Relaxed surfaces of MnSnB2O6 (R-3)

Miller indices refer to the conventional cell with roughly a = 4.8 Å, c = 15.4 Å. A slab's termination, or an adsorbate's site, needn't be the most stable one. Unless it was free, the lattice is the bulk crystal's, which may come from another functional.

A (10-14) slab with OH added as an adsorbate (16 B, 1 H, 8 Mn, 49 O and 8 Sn atoms, net moment 1 μB), relaxed in r2SCAN+U with the first 24 atoms held:
82
Lattice="4.7838 7.5265 0 -4.7838 7.5265 0 0 0 24.4704" pbc="T T F"
O 0.683 3.962 5.994
O -0.838 7.76 5.988
O 3.946 7.759 5.988
O 0.684 11.49 5.993
B 0.04 4.923 6.622
O -1.377 5.021 6.63
O -1.376 12.547 6.631
B 0.04 12.451 6.622
B -0.066 1.061 6.749
O -3.461 8.549 6.671
O 1.323 8.549 6.671
B -0.066 8.588 6.749
Mn -2.469 10.6 6.785
Mn 2.315 10.601 6.785
Sn -2.347 6.813 6.898
Sn 2.437 6.813 6.899
O 0.71 5.885 7.436
O 0.71 13.412 7.437
O -0.685 1.961 7.618
O -0.685 9.489 7.618
O -1.742 7.079 8.809
O 3.041 7.079 8.809
O 1.646 3.299 8.854
O 1.646 10.825 8.854
Sn -0.02 9.835 9.542
Sn -0.02 2.313 9.55
O -1.022 4.113 9.564
Mn 0.04 6.036 9.556
O -3.772 8.046 9.579
B -2.397 8.016 9.58
O 1.014 8.044 9.571
B 2.388 8.017 9.58
O -1.025 11.639 9.567
Mn 0.037 13.561 9.555
B -2.397 4.139 9.653
B 2.385 4.135 9.661
O -1.67 8.884 10.348
O 3.115 8.885 10.35
O -3.025 5.04 10.475
O 1.751 5.028 10.491
O 0.633 2.664 11.515
O 0.624 10.166 11.49
O -0.723 6.297 11.612
O -0.728 13.824 11.604
B -0.005 11.065 12.316
B -0.012 3.535 12.357
O -1.385 3.56 12.401
Sn -2.375 5.362 12.428
Sn 2.399 5.363 12.44
O -3.409 7.144 12.389
B -0.001 7.179 12.371
O 1.373 7.153 12.37
Mn -2.435 9.152 12.391
Mn 2.348 9.154 12.397
O -1.382 11.088 12.401
B -0.001 14.693 12.368
O -0.658 8.12 13.132
O 4.131 8.11 13.132
O 0.738 11.901 13.119
O 0.713 4.368 13.2
O 3.1 5.734 14.334
O -1.673 5.688 14.362
O -3.122 9.319 14.483
O 1.653 9.321 14.474
Sn -0.038 0.833 15.04
Sn -0.056 8.399 15.045
O -1.024 2.619 15.23
Mn 0.047 4.61 15.214
B -2.307 6.608 15.217
B 2.458 6.634 15.191
O 1.077 6.684 15.22
Mn 0.088 12.115 15.19
O -3.704 6.616 15.276
O -1.039 10.207 15.287
B 2.353 10.241 15.299
B -2.449 10.301 15.252
O 1.693 3.78 15.825
O -1.6 7.523 15.92
O 3.227 7.456 15.965
O 1.714 11.171 15.99
O -0.618 4.886 16.847
H -1.478 4.425 16.889

A (10-14) slab with O added as an adsorbate (16 B, 8 Mn, 49 O and 8 Sn atoms), relaxed in r2SCAN+U with the first 24 atoms held:
81
Lattice="4.7838 7.5265 0 -4.7838 7.5265 0 0 0 24.4704" pbc="T T F"
O 0.683 3.962 5.994
O -0.838 7.76 5.988
O 3.946 7.759 5.988
O 0.684 11.49 5.993
B 0.04 4.923 6.622
O -1.377 5.021 6.63
O -1.376 12.547 6.631
B 0.04 12.451 6.622
B -0.066 1.061 6.749
O -3.461 8.549 6.671
O 1.323 8.549 6.671
B -0.066 8.588 6.749
Mn -2.469 10.6 6.785
Mn 2.315 10.601 6.785
Sn -2.347 6.813 6.898
Sn 2.437 6.813 6.899
O 0.71 5.885 7.436
O 0.71 13.412 7.437
O -0.685 1.961 7.618
O -0.685 9.489 7.618
O -1.742 7.079 8.809
O 3.041 7.079 8.809
O 1.646 3.299 8.854
O 1.646 10.825 8.854
Sn -0.02 2.304 9.547
Sn -0.022 9.831 9.543
O -1.021 4.109 9.573
Mn 0.033 6.043 9.557
O -3.772 8.039 9.566
B -2.398 8.017 9.58
O 1.014 8.042 9.572
B 2.387 8.014 9.584
O -1.023 11.638 9.576
Mn 0.038 13.566 9.561
B -2.395 4.136 9.657
B 2.386 4.137 9.654
O -1.676 8.888 10.349
O 3.113 8.877 10.359
O -3.023 5.041 10.478
O 1.75 5.039 10.472
O 0.63 2.618 11.5
O 0.628 10.155 11.494
O -0.715 6.363 11.6
O -0.745 13.841 11.62
B -0.005 3.518 12.326
B 0 11.054 12.318
O -1.382 3.541 12.396
Sn -2.361 5.386 12.421
Sn 2.38 5.36 12.417
O -3.427 7.171 12.375
B 0.005 7.212 12.394
O 1.382 7.174 12.42
Mn -2.433 9.149 12.419
Mn 2.353 9.161 12.419
O -1.376 11.084 12.423
B -0.014 14.709 12.384
O 0.737 4.355 13.125
O 0.746 11.889 13.118
O 4.127 8.104 13.194
O -0.628 8.171 13.166
O -1.622 5.747 14.232
O 3.051 5.718 14.336
O -3.056 9.242 14.606
O 1.6 9.375 14.713
Sn 0.054 0.7 15.091
Sn -0.156 8.29 15.128
Mn -0.059 12.129 15.097
B 2.451 6.616 15.225
Mn 0.042 4.617 15.263
O -3.73 6.455 15.339
O 1.073 6.653 15.314
B 2.482 10.221 15.338
O -0.95 2.55 15.364
O -1.005 10.145 15.425
B -2.427 10.249 15.4
B -2.271 6.211 15.463
O 1.871 11.392 15.867
O 1.721 3.714 15.974
O 3.245 7.417 15.989
O -1.548 7.273 16.098
O -2.044 4.949 16.395

A (10-14) slab with O added as an adsorbate (16 B, 8 Mn, 49 O and 8 Sn atoms), relaxed in r2SCAN+U with the first 24 atoms held:
81
Lattice="4.7838 7.5265 0 -4.7838 7.5265 0 0 0 24.4704" pbc="T T F"
O 0.683 3.962 5.994
O -0.838 7.76 5.988
O 3.946 7.759 5.988
O 0.684 11.49 5.993
B 0.04 4.923 6.622
O -1.377 5.021 6.63
O -1.376 12.547 6.631
B 0.04 12.451 6.622
B -0.066 1.061 6.749
O -3.461 8.549 6.671
O 1.323 8.549 6.671
B -0.066 8.588 6.749
Mn -2.469 10.6 6.785
Mn 2.315 10.601 6.785
Sn -2.347 6.813 6.898
Sn 2.437 6.813 6.899
O 0.71 5.885 7.436
O 0.71 13.412 7.437
O -0.685 1.961 7.618
O -0.685 9.489 7.618
O -1.742 7.079 8.809
O 3.041 7.079 8.809
O 1.646 3.299 8.854
O 1.646 10.825 8.854
Sn -0.021 2.307 9.546
Sn -0.02 9.836 9.546
O -1.02 4.109 9.567
Mn 0.039 6.039 9.555
O -3.771 8.043 9.575
B -2.397 8.018 9.58
O 1.014 8.043 9.572
B 2.388 8.016 9.583
O -1.025 11.64 9.568
Mn 0.038 13.562 9.556
B -2.396 4.138 9.653
B 2.385 4.133 9.661
O -1.673 8.888 10.347
O 3.116 8.879 10.357
O -3.021 5.045 10.471
O 1.747 5.024 10.492
O 0.63 2.639 11.51
O 0.635 10.172 11.492
O -0.722 6.326 11.597
O -0.728 13.831 11.605
B -0.023 3.511 12.34
B 0.004 11.07 12.317
O -1.394 3.542 12.39
Sn -2.366 5.372 12.42
Sn 2.4 5.362 12.433
O -3.408 7.145 12.403
B -0.002 7.198 12.37
O 1.373 7.153 12.382
Mn -2.439 9.15 12.404
Mn 2.355 9.135 12.419
O -1.376 11.089 12.398
B -0.001 14.685 12.385
O -0.65 8.16 13.119
O 0.744 11.911 13.121
O 0.706 4.349 13.175
O 4.136 8.075 13.183
O -1.554 5.706 14.277
O 3.065 5.707 14.337
O -3.146 9.325 14.512
O 1.639 9.29 14.507
Sn 0.027 0.715 15.091
Mn -0.098 4.644 15.096
Sn -0.11 8.428 15.052
B 2.421 6.606 15.197
O 1.038 6.661 15.235
Mn 0.085 12.154 15.201
O -1.002 2.565 15.261
B 2.387 10.198 15.307
O -1.138 10.293 15.338
B -2.546 10.355 15.268
O -3.635 6.499 15.43
B -2.157 6.322 15.574
O 1.496 3.825 15.807
O 1.725 11.158 15.943
O 3.213 7.412 15.969
O -1.567 7.559 15.993
O -1.588 5.325 16.511

A (10-14) slab with O added as an adsorbate (16 B, 8 Mn, 49 O and 8 Sn atoms, net moment 2 μB), relaxed in r2SCAN+U with the first 24 atoms held:
81
Lattice="4.7838 7.5265 0 -4.7838 7.5265 0 0 0 24.4704" pbc="T T F"
O 0.683 3.962 5.994
O -0.838 7.76 5.988
O 3.946 7.759 5.988
O 0.684 11.49 5.993
B 0.04 4.923 6.622
O -1.377 5.021 6.63
O -1.376 12.547 6.631
B 0.04 12.451 6.622
B -0.066 1.061 6.749
O -3.461 8.549 6.671
O 1.323 8.549 6.671
B -0.066 8.588 6.749
Mn -2.469 10.6 6.785
Mn 2.315 10.601 6.785
Sn -2.347 6.813 6.898
Sn 2.437 6.813 6.899
O 0.71 5.885 7.436
O 0.71 13.412 7.437
O -0.685 1.961 7.618
O -0.685 9.489 7.618
O -1.742 7.079 8.809
O 3.041 7.079 8.809
O 1.646 3.299 8.854
O 1.646 10.825 8.854
Sn -0.02 2.307 9.548
Sn -0.02 9.835 9.545
B -2.395 4.138 9.649
O -1.02 4.109 9.569
Mn 0.042 6.039 9.553
O -3.771 8.043 9.575
B -2.396 8.018 9.58
O 1.016 8.045 9.572
B 2.389 8.016 9.584
O -1.025 11.64 9.568
Mn 0.035 13.564 9.555
B 2.386 4.132 9.663
O -1.674 8.89 10.347
O 3.118 8.879 10.358
O -3.022 5.048 10.463
O 1.748 5.021 10.497
O 0.628 2.64 11.516
O 0.639 10.174 11.488
O -0.719 6.331 11.588
O -0.73 13.831 11.607
B -0.022 3.512 12.349
B 0.005 11.07 12.312
O -1.393 3.546 12.397
Sn -2.367 5.376 12.403
Sn 2.399 5.359 12.441
O -3.409 7.147 12.396
B 0.001 7.201 12.364
O 1.376 7.151 12.382
Mn 2.36 9.135 12.42
Mn -2.44 9.151 12.411
O -1.373 11.088 12.398
B -0.001 14.683 12.387
O -0.642 8.169 13.109
O 0.746 11.912 13.114
O 0.707 4.346 13.188
O 4.141 8.066 13.196
O -1.541 5.752 14.235
O 3.08 5.701 14.343
O -3.13 9.307 14.529
O 1.629 9.298 14.513
Sn -0.114 8.419 15.048
Sn 0.047 0.697 15.103
Mn -0.126 4.67 15.095
B 2.44 6.607 15.204
O 1.062 6.687 15.23
Mn 0.073 12.119 15.182
O -1.004 2.532 15.27
B 2.399 10.193 15.292
O -1.12 10.289 15.336
B -2.543 10.356 15.287
O -3.61 6.454 15.44
B -2.129 6.304 15.544
O 1.509 3.815 15.82
O 1.744 11.204 15.887
O 3.243 7.392 15.987
O -1.558 7.535 15.999
O -1.467 5.251 16.42

A (10-14) slab with O2H added as an adsorbate (16 B, 1 H, 8 Mn, 50 O and 8 Sn atoms, net moment 1 μB), relaxed in r2SCAN+U with the first 24 atoms held:
83
Lattice="4.7838 7.5265 0 -4.7838 7.5265 0 0 0 24.4704" pbc="T T F"
O 0.683 3.962 5.994
O -0.838 7.76 5.988
O 3.946 7.759 5.988
O 0.684 11.49 5.993
B 0.04 4.923 6.622
O -1.377 5.021 6.63
O -1.376 12.547 6.631
B 0.04 12.451 6.622
B -0.066 1.061 6.749
O -3.461 8.549 6.671
O 1.323 8.549 6.671
B -0.066 8.588 6.749
Mn -2.469 10.6 6.785
Mn 2.315 10.601 6.785
Sn -2.347 6.813 6.898
Sn 2.437 6.813 6.899
O 0.71 5.885 7.436
O 0.71 13.412 7.437
O -0.685 1.961 7.618
O -0.685 9.489 7.618
O -1.742 7.079 8.809
O 3.041 7.079 8.809
O 1.646 3.299 8.854
O 1.646 10.825 8.854
Sn -0.02 2.312 9.549
Sn -0.021 9.835 9.542
O -1.023 4.113 9.565
Mn 0.039 6.035 9.554
O -3.772 8.045 9.578
B -2.397 8.016 9.581
O 1.013 8.043 9.572
B 2.387 8.016 9.58
O -1.025 11.639 9.568
Mn 0.037 13.563 9.56
B -2.398 4.14 9.654
B 2.386 4.137 9.659
O -1.671 8.884 10.349
O 3.115 8.885 10.349
O -3.026 5.041 10.476
O 1.752 5.032 10.487
O 0.628 2.657 11.512
O 0.623 10.165 11.491
O -0.726 6.298 11.61
O -0.732 13.834 11.611
B -0.006 11.067 12.314
B -0.009 3.54 12.352
O -1.383 3.566 12.404
Sn -2.377 5.365 12.433
Sn 2.397 5.362 12.438
O -3.41 7.15 12.393
B -0.004 7.176 12.369
O 1.369 7.152 12.378
Mn -2.444 9.158 12.397
Mn 2.355 9.157 12.39
O -1.383 11.087 12.402
B -0.002 14.7 12.378
O -0.667 8.117 13.131
O 4.135 8.118 13.145
O 0.732 11.909 13.113
O 0.722 4.367 13.186
O 3.096 5.733 14.339
O -1.69 5.712 14.363
O -3.102 9.305 14.518
O 1.688 9.299 14.466
Sn -0.038 8.405 15.023
Sn -0.047 0.857 15.055
B -2.306 6.608 15.24
B 2.462 6.63 15.2
O 1.075 6.676 15.244
Mn 0.074 12.135 15.184
O -1.023 2.645 15.266
Mn 0.063 4.605 15.261
O -3.694 6.656 15.314
O -1.017 10.186 15.298
B -2.428 10.287 15.288
B 2.346 10.259 15.295
O 1.731 3.758 15.885
O 1.666 11.182 15.936
O -1.527 7.458 15.988
O 3.228 7.452 15.974
O -0.676 4.779 17.006
H -0.552 6.536 17.535
O -0.079 5.721 17.804

A (10-14) slab with O2H added as an adsorbate (16 B, 1 H, 8 Mn, 50 O and 8 Sn atoms, net moment 1 μB), relaxed in r2SCAN+U with the first 24 atoms held:
83
Lattice="4.7838 7.5265 0 -4.7838 7.5265 0 0 0 24.4704" pbc="T T F"
O 0.683 3.962 5.994
O -0.838 7.76 5.988
O 3.946 7.759 5.988
O 0.684 11.49 5.993
B 0.04 4.923 6.622
O -1.377 5.021 6.63
O -1.376 12.547 6.631
B 0.04 12.451 6.622
B -0.066 1.061 6.749
O -3.461 8.549 6.671
O 1.323 8.549 6.671
B -0.066 8.588 6.749
Mn -2.469 10.6 6.785
Mn 2.315 10.601 6.785
Sn -2.347 6.813 6.898
Sn 2.437 6.813 6.899
O 0.71 5.885 7.436
O 0.71 13.412 7.437
O -0.685 1.961 7.618
O -0.685 9.489 7.618
O -1.742 7.079 8.809
O 3.041 7.079 8.809
O 1.646 3.299 8.854
O 1.646 10.825 8.854
Sn -0.02 2.312 9.549
Sn -0.021 9.835 9.542
O -1.023 4.113 9.565
Mn 0.039 6.035 9.554
O -3.772 8.045 9.577
B -2.397 8.016 9.581
O 1.013 8.042 9.572
B 2.387 8.016 9.58
O -1.024 11.639 9.568
Mn 0.037 13.563 9.56
B -2.398 4.14 9.654
B 2.386 4.136 9.659
O -1.671 8.884 10.35
O 3.115 8.884 10.349
O -3.026 5.041 10.475
O 1.752 5.032 10.486
O 0.629 2.656 11.512
O 0.624 10.164 11.491
O -0.726 6.3 11.61
O -0.733 13.835 11.613
B -0.005 11.066 12.314
B -0.009 3.539 12.352
O -1.383 3.565 12.405
Sn -2.377 5.366 12.432
Sn 2.396 5.36 12.438
O -3.411 7.151 12.391
B -0.002 7.176 12.37
O 1.37 7.152 12.381
Mn -2.443 9.157 12.396
Mn 2.355 9.157 12.392
O -1.382 11.086 12.401
B -0.003 14.7 12.379
O -0.663 8.117 13.133
O 4.134 8.117 13.148
O 0.733 11.907 13.113
O 0.723 4.367 13.184
O 3.097 5.728 14.341
O -1.692 5.718 14.356
O -3.099 9.303 14.517
O 1.694 9.297 14.473
Sn -0.032 8.4 15.026
Sn -0.046 0.858 15.057
B -2.309 6.609 15.234
B 2.465 6.626 15.202
O 1.077 6.669 15.248
Mn 0.073 12.134 15.185
O -1.018 2.648 15.273
Mn 0.072 4.606 15.269
O -3.696 6.657 15.314
O -1.011 10.18 15.299
B -2.422 10.281 15.29
B 2.35 10.262 15.299
O 1.741 3.75 15.892
O 1.672 11.187 15.936
O 3.23 7.449 15.974
O -1.531 7.459 15.986
O -0.674 4.806 17.018
H -0.641 6.571 17.513
O -0.133 5.786 17.807

A (10-14) slab with O2H added as an adsorbate (16 B, 1 H, 8 Mn, 50 O and 8 Sn atoms, net moment 1 μB), relaxed in r2SCAN+U with the first 24 atoms held:
83
Lattice="4.7838 7.5265 0 -4.7838 7.5265 0 0 0 24.4704" pbc="T T F"
O 0.683 3.962 5.994
O -0.838 7.76 5.988
O 3.946 7.759 5.988
O 0.684 11.49 5.993
B 0.04 4.923 6.622
O -1.377 5.021 6.63
O -1.376 12.547 6.631
B 0.04 12.451 6.622
B -0.066 1.061 6.749
O -3.461 8.549 6.671
O 1.323 8.549 6.671
B -0.066 8.588 6.749
Mn -2.469 10.6 6.785
Mn 2.315 10.601 6.785
Sn -2.347 6.813 6.898
Sn 2.437 6.813 6.899
O 0.71 5.885 7.436
O 0.71 13.412 7.437
O -0.685 1.961 7.618
O -0.685 9.489 7.618
O -1.742 7.079 8.809
O 3.041 7.079 8.809
O 1.646 3.299 8.854
O 1.646 10.825 8.854
Sn -0.02 2.312 9.549
Sn -0.021 9.835 9.542
O -1.023 4.113 9.565
Mn 0.039 6.035 9.554
O -3.772 8.045 9.577
B -2.397 8.016 9.581
O 1.013 8.042 9.572
B 2.387 8.016 9.58
O -1.024 11.639 9.569
Mn 0.036 13.563 9.561
B -2.398 4.14 9.654
B 2.386 4.136 9.659
O -1.671 8.884 10.35
O 3.115 8.884 10.349
O -3.026 5.042 10.475
O 1.753 5.032 10.487
O 0.628 2.654 11.511
O 0.624 10.164 11.492
O -0.726 6.302 11.609
O -0.734 13.836 11.615
B -0.005 11.065 12.315
B -0.007 3.54 12.35
O -1.382 3.566 12.404
Sn -2.378 5.366 12.43
Sn 2.397 5.36 12.439
O -3.412 7.152 12.39
B -0.002 7.175 12.371
O 1.37 7.152 12.383
Mn -2.443 9.157 12.396
Mn 2.357 9.158 12.391
O -1.382 11.086 12.403
B -0.003 14.701 12.38
O -0.663 8.116 13.136
O 0.734 11.907 13.113
O 0.725 4.367 13.181
O 4.134 8.118 13.15
O 3.096 5.727 14.343
O -1.695 5.722 14.351
O -3.096 9.299 14.521
O 1.697 9.298 14.473
Sn -0.028 8.4 15.025
Sn -0.045 0.858 15.06
B -2.31 6.607 15.231
B 2.467 6.626 15.205
Mn 0.075 12.132 15.186
O -1.017 2.647 15.282
Mn 0.079 4.603 15.276
O -3.696 6.657 15.316
O 1.079 6.67 15.253
O -1.008 10.175 15.301
B -2.418 10.276 15.297
B 2.352 10.261 15.302
O 1.745 3.743 15.901
O 1.671 11.185 15.939
O 3.232 7.448 15.977
O -1.527 7.452 15.989
O -0.697 4.82 17.022
H -0.71 6.606 17.421
O -0.224 5.838 17.799

A (10-14) slab (16 B, 8 Mn, 48 O and 8 Sn atoms), relaxed in r2SCAN+U with the first 24 atoms held:
80
Lattice="4.7838 7.5265 0 -4.7838 7.5265 0 0 0 24.4704" pbc="T T F"
O 0.683 3.962 5.994
O -0.838 7.76 5.988
O 3.946 7.759 5.988
O 0.684 11.49 5.993
B 0.04 4.923 6.622
O -1.377 5.021 6.63
O -1.376 12.547 6.631
B 0.04 12.451 6.622
B -0.066 1.061 6.749
O -3.461 8.549 6.671
O 1.323 8.549 6.671
B -0.066 8.588 6.749
Mn -2.469 10.6 6.785
Mn 2.315 10.601 6.785
Sn -2.347 6.813 6.898
Sn 2.437 6.813 6.899
O 0.71 5.885 7.436
O 0.71 13.412 7.437
O -0.685 1.961 7.618
O -0.685 9.489 7.618
O -1.742 7.079 8.809
O 3.041 7.079 8.809
O 1.646 3.299 8.854
O 1.646 10.825 8.854
Sn -0.021 2.306 9.544
Sn -0.021 9.832 9.544
O -1.022 4.111 9.569
Mn 0.037 6.038 9.558
O -3.771 8.041 9.573
B -2.397 8.016 9.583
O 1.012 8.04 9.573
B 2.386 8.016 9.583
O -1.022 11.638 9.569
Mn 0.037 13.564 9.558
B -2.397 4.138 9.655
B 2.387 4.138 9.655
O -1.672 8.883 10.353
O 3.112 8.883 10.353
O -3.026 5.041 10.476
O 1.758 5.041 10.477
O 0.626 2.634 11.496
O 0.626 10.16 11.496
O -0.727 6.319 11.619
O -0.727 13.845 11.619
B -0.002 3.537 12.317
B -0.002 11.063 12.317
O -1.377 3.564 12.403
Sn -2.378 5.369 12.428
Sn 2.406 5.37 12.428
O -3.411 7.161 12.399
B -0.002 7.186 12.389
O 1.372 7.161 12.399
Mn -2.436 9.164 12.413
Mn 2.347 9.164 12.414
O -1.378 11.09 12.403
B -0.002 14.713 12.389
O 0.738 4.377 13.118
O 0.738 11.903 13.118
O -0.658 8.122 13.163
O 4.126 8.123 13.163
O -1.715 5.712 14.355
O 3.069 5.713 14.354
O -3.11 9.317 14.534
O 1.674 9.316 14.534
Sn -0.052 0.862 15.073
Sn -0.053 8.388 15.073
Mn 0.07 4.6 15.187
B -2.333 6.614 15.224
B 2.451 6.614 15.223
Mn 0.07 12.128 15.187
O -1.024 2.654 15.341
O -3.723 6.652 15.302
O 1.061 6.652 15.301
O -1.023 10.18 15.342
B 2.344 10.277 15.349
B -2.439 10.277 15.35
O 1.701 3.711 15.98
O -1.562 7.442 15.984
O 3.222 7.443 15.983
O 1.699 11.236 15.979
